Relaxed structures from a DFT study of these cases:
- the etch step (*Si)2GeF2 + F(g) → Ge-F-Si, with the radical bridging the two atoms whose bond has parted (F• breaking the Ge-Si back bond, from the Ge side; once the site has reacted with 1 F2; Ge in place of the reacting Si atom) on Si(100)-(2×1), with one F on each dimer atom
- the etch step F(g) → F (on its neighbour Si), with the surface's Si-Si parted (the first reaction of F• near the Ge-Si back bond of (*Si)2GeF2; once the site has reacted with 1 F2; Ge in place of the reacting Si atom) on Si(100)-(2×1), with one F on each dimer atom

They can include metastable forms and reference structures, such as a clean host or a free molecule. Learned potentials proposed many of the starting structures, and made any amorphous part.

A slab (F11GeH16Si55, net moment 1 μB), relaxed in r2SCAN+rVV10 with the first 32 atoms held:
83
Lattice="10.8715 0 0 0 10.8715 0 0 0 25" pbc="T T F"
H 0.806 0.806 6.004
H 6.24 0.804 6
H 1.912 1.912 6.004
H 7.35 1.914 6
H 3.523 3.523 6.004
H 8.957 3.522 6
H 4.63 4.63 6.004
H 10.068 4.632 6
H 0.804 6.24 6
H 6.241 6.241 6.004
H 1.914 7.35 6
H 7.348 7.348 6.004
H 3.522 8.957 6
H 8.959 8.959 6.004
H 4.632 10.068 6
H 10.066 10.066 6.004
Si 0 0 6.927
Si 5.436 0 6.927
Si 2.718 2.718 6.927
Si 8.154 2.718 6.927
Si 0 5.436 6.927
Si 5.436 5.436 6.927
Si 2.718 8.154 6.927
Si 8.154 8.154 6.927
Si 4.077 1.359 8.286
Si 9.513 1.359 8.286
Si 1.359 4.077 8.286
Si 6.795 4.077 8.286
Si 4.077 6.795 8.286
Si 9.513 6.795 8.286
Si 1.359 9.513 8.286
Si 6.795 9.513 8.286
Si 8.134 0.014 9.638
Si 5.459 2.699 9.65
Si 10.866 2.734 9.635
Si 8.155 5.423 9.641
Si 2.7 5.455 9.641
Si 5.416 8.166 9.638
Si 2.732 10.856 9.645
Si 0.033 8.129 9.652
Si 4.077 4.096 10.946
Si 9.516 9.513 10.925
Si 1.372 1.374 10.95
Si 9.516 4.083 11.025
Si 6.776 6.803 10.96
Si 6.787 1.342 11.068
Si 1.378 6.778 11.085
Si 4.071 9.496 11.051
Si 10.854 0.023 12.25
Si 2.761 2.722 12.287
Si 5.436 5.424 12.288
Si 8.167 8.15 12.259
Si 8.177 2.718 12.403
Si 10.857 5.422 12.436
Si 5.423 10.827 12.446
Si 2.724 8.165 12.472
Si 4.009 1.348 13.728
Si 9.538 1.306 13.722
Si 1.357 3.955 13.688
Si 6.791 4.134 13.684
Si 9.494 6.867 13.72
Si 6.857 9.438 13.72
Si 1.268 9.591 13.712
Si 3.856 7.318 14.414
Si 0.461 2.191 14.948
Si 7.748 5.88 14.919
Si 10.355 8.685 14.944
Si 8.641 10.371 14.919
Si 2.18 0.487 14.958
Si 5.46 2.703 14.967
Si 6.113 7.624 15.037
Ge 2.435 5.517 15.149
F 0.999 6.544 15.358
F 3.334 8.456 15.473
F 6.428 1.75 15.797
F 4.642 3.588 16.006
F 0.065 2.627 16.431
F 8.146 5.434 16.4
F 8.304 10.714 16.441
F 2.558 0.145 16.468
F 10.614 8.486 16.503
F 6.022 8.044 16.58
F 2.588 4.997 16.782

A slab (F11GeH16Si55, net moment 1 μB), relaxed in r2SCAN+rVV10 with the first 32 atoms held:
83
Lattice="10.8715 0 0 0 10.8715 0 0 0 25" pbc="T T F"
H 0.806 0.806 6.004
H 6.24 0.804 6
H 1.912 1.912 6.004
H 7.35 1.914 6
H 3.523 3.523 6.004
H 8.957 3.522 6
H 4.63 4.63 6.004
H 10.068 4.632 6
H 0.804 6.24 6
H 6.241 6.241 6.004
H 1.914 7.35 6
H 7.348 7.348 6.004
H 3.522 8.957 6
H 8.959 8.959 6.004
H 4.632 10.068 6
H 10.066 10.066 6.004
Si 0 0 6.927
Si 5.436 0 6.927
Si 2.718 2.718 6.927
Si 8.154 2.718 6.927
Si 0 5.436 6.927
Si 5.436 5.436 6.927
Si 2.718 8.154 6.927
Si 8.154 8.154 6.927
Si 4.077 1.359 8.286
Si 9.513 1.359 8.286
Si 1.359 4.077 8.286
Si 6.795 4.077 8.286
Si 4.077 6.795 8.286
Si 9.513 6.795 8.286
Si 1.359 9.513 8.286
Si 6.795 9.513 8.286
Si 8.134 0.026 9.642
Si 5.451 2.704 9.642
Si 10.857 2.739 9.639
Si 8.161 5.424 9.638
Si 0.023 8.125 9.643
Si 5.415 8.154 9.641
Si 2.733 10.866 9.635
Si 2.7 5.461 9.653
Si 1.376 1.382 10.943
Si 9.516 9.511 10.918
Si 4.092 4.081 10.957
Si 9.509 4.091 11.039
Si 6.789 6.775 10.972
Si 4.064 9.498 11.029
Si 6.785 1.369 11.064
Si 1.352 6.78 11.087
Si 0.03 10.855 12.23
Si 2.727 2.755 12.298
Si 5.423 5.425 12.317
Si 8.147 8.171 12.255
Si 8.173 2.732 12.422
Si 2.715 8.166 12.442
Si 5.418 10.848 12.404
Si 10.827 5.431 12.468
Si 9.589 1.281 13.662
Si 4.007 1.358 13.672
Si 1.319 3.966 13.749
Si 4.171 6.801 13.739
Si 9.43 6.881 13.73
Si 6.844 9.496 13.703
Si 1.285 9.551 13.729
Si 7.275 3.788 14.352
Si 2.216 0.467 14.926
Si 5.928 7.739 14.949
Si 10.33 8.685 14.94
Si 8.644 10.406 14.899
Si 0.471 2.143 14.961
Ge 2.55 5.584 15.023
Si 7.633 6.054 15.009
Si 5.346 2.648 15.088
F 1.299 6.846 15.093
F 8.373 3.224 15.44
F 4.364 3.729 15.753
F 5.836 1.685 16.252
F 2.655 0.085 16.415
F 5.518 8.153 16.435
F 8.267 10.824 16.394
F 0.103 2.495 16.47
F 10.596 8.434 16.492
F 8.045 5.918 16.552
F 2.743 5.428 16.721

A slab (F11GeH16Si55), relaxed in r2SCAN+rVV10 with the first 32 atoms held:
83
Lattice="10.8715 0 0 0 10.8715 0 0 0 25" pbc="T T F"
H 0.806 0.806 6.004
H 6.24 0.804 6
H 1.912 1.912 6.004
H 7.35 1.914 6
H 3.523 3.523 6.004
H 8.957 3.522 6
H 4.63 4.63 6.004
H 10.068 4.632 6
H 0.804 6.24 6
H 6.241 6.241 6.004
H 1.914 7.35 6
H 7.348 7.348 6.004
H 3.522 8.957 6
H 8.959 8.959 6.004
H 4.632 10.068 6
H 10.066 10.066 6.004
Si 0 0 6.927
Si 5.436 0 6.927
Si 2.718 2.718 6.927
Si 8.154 2.718 6.927
Si 0 5.436 6.927
Si 5.436 5.436 6.927
Si 2.718 8.154 6.927
Si 8.154 8.154 6.927
Si 4.077 1.359 8.286
Si 9.513 1.359 8.286
Si 1.359 4.077 8.286
Si 6.795 4.077 8.286
Si 4.077 6.795 8.286
Si 9.513 6.795 8.286
Si 1.359 9.513 8.286
Si 6.795 9.513 8.286
Si 8.136 0.019 9.639
Si 5.461 2.694 9.629
Si 10.866 2.734 9.639
Si 8.151 5.432 9.632
Si 2.695 5.458 9.635
Si 0.025 8.13 9.634
Si 5.418 8.159 9.638
Si 2.727 10.866 9.639
Si 4.085 4.083 10.911
Si 9.519 9.506 10.924
Si 1.367 1.374 10.968
Si 9.507 4.086 11.024
Si 6.773 6.787 10.965
Si 4.067 9.499 11.04
Si 6.791 1.364 11.062
Si 1.364 6.791 11.07
Si 2.797 2.712 12.271
Si 5.419 5.4 12.288
Si 8.156 8.148 12.255
Si 0.004 10.867 12.26
Si 8.157 2.742 12.418
Si 10.823 5.475 12.431
Si 5.426 10.85 12.412
Si 2.691 8.171 12.462
Si 1.239 3.864 13.584
Si 4.023 1.341 13.72
Si 9.517 1.289 13.681
Si 6.792 4.152 13.724
Si 4.299 6.929 13.65
Si 6.876 9.501 13.684
Si 9.459 6.885 13.753
Si 1.276 9.558 13.752
Si 2.2 0.478 14.934
Si 0.43 2.113 14.906
Si 7.673 5.965 14.943
Si 8.629 10.404 14.913
Si 5.402 2.749 14.966
F 3.542 6.118 15.039
Si 6.048 7.745 14.95
Si 10.324 8.709 14.962
Ge 1.989 5.084 15.486
F 1.04 6.51 15.691
F 4.43 3.665 15.858
F 6.278 1.89 15.977
F 2.605 0.123 16.443
F 0.089 2.679 16.373
F 8.059 5.542 16.44
F 5.552 8.124 16.426
F 8.268 10.765 16.428
F 10.571 8.509 16.528
F 2.362 4.721 17.099
